Relaxed surfaces of Pt3Sn5Pb4O24 (P2)

Miller indices refer to the conventional cell with roughly a = 9.4 Å, b = 9.8 Å, c = 4.8 Å, beta = 90.0°. A slab's termination, or an adsorbate's site, needn't be the most stable one. Unless it was free, the lattice is the bulk crystal's, which may come from another functional.

A (100) slab (48 O, 8 Pb, 6 Pt and 10 Sn atoms), relaxed in r2SCAN+rVV10 with the first 40 atoms held:
72
Lattice="4.7615 0 0 0 9.7748 0 0 0 32.9689" pbc="T T F"
O 3.221 3.301 11.432
O 3.368 0.058 11.5
O 3.288 6.411 11.472
O 0.923 1.535 12.026
O 0.954 4.951 11.956
O 0.867 8.171 12.07
Pt 0.005 0 12.924
Pb 0.005 3.272 12.924
Sn 0.005 6.499 12.924
O 3.849 1.535 13.821
O 3.905 8.171 13.777
O 3.818 4.951 13.891
O 1.404 0.058 14.347
O 1.55 3.301 14.415
O 1.483 6.411 14.375
Sn 2.383 1.626 15.276
Pt 2.401 4.889 15.302
Pb 2.38 8.147 15.282
O 3.286 3.285 16.137
O 3.316 0.072 16.234
O 3.325 6.426 16.202
O 0.95 1.571 16.741
O 0.988 4.942 16.735
O 0.894 8.133 16.813
Sn 0.008 0.003 17.686
Pb 0.008 3.27 17.686
Sn 0.008 6.49 17.686
O 3.826 1.571 18.631
O 3.788 4.942 18.637
O 3.883 8.133 18.559
O 1.461 0.072 19.138
O 1.49 3.285 19.235
O 1.452 6.426 19.17
Sn 2.394 1.626 20.096
Pt 2.375 4.889 20.07
Pb 2.397 8.147 20.09
O 3.373 0.058 21.025
O 3.226 3.301 20.957
O 3.294 6.411 20.997
O 0.959 4.951 21.481
O 0.694 1.549 7.045
O 0.594 4.985 7.033
O 0.804 8.127 7.193
Pb 0.015 3.255 8.074
Sn 0.109 9.753 8.141
Sn 0.073 6.529 8.179
O 3.758 8.146 8.942
O 3.713 1.532 9.003
O 3.677 4.946 9.037
O 1.412 0.071 9.667
O 1.462 3.288 9.683
O 1.427 6.429 9.676
Pt 2.363 4.883 10.533
Sn 2.39 1.636 10.562
Pb 2.412 8.15 10.585
O 0.936 1.502 21.539
O 0.864 8.167 21.593
Pb 0.046 3.244 22.41
Sn 0.002 6.523 22.461
Pt 0.01 9.758 22.463
O 3.844 1.524 23.308
O 3.676 4.935 23.299
O 3.868 8.178 23.322
O 1.328 0.053 23.955
O 1.463 3.22 23.984
O 1.377 6.404 23.972
Sn 2.487 1.621 24.796
Pt 2.425 4.848 24.771
Pb 2.417 8.135 24.932
O 3.235 3.308 25.682
O 3.213 6.304 25.759
O 3.032 0.105 25.96
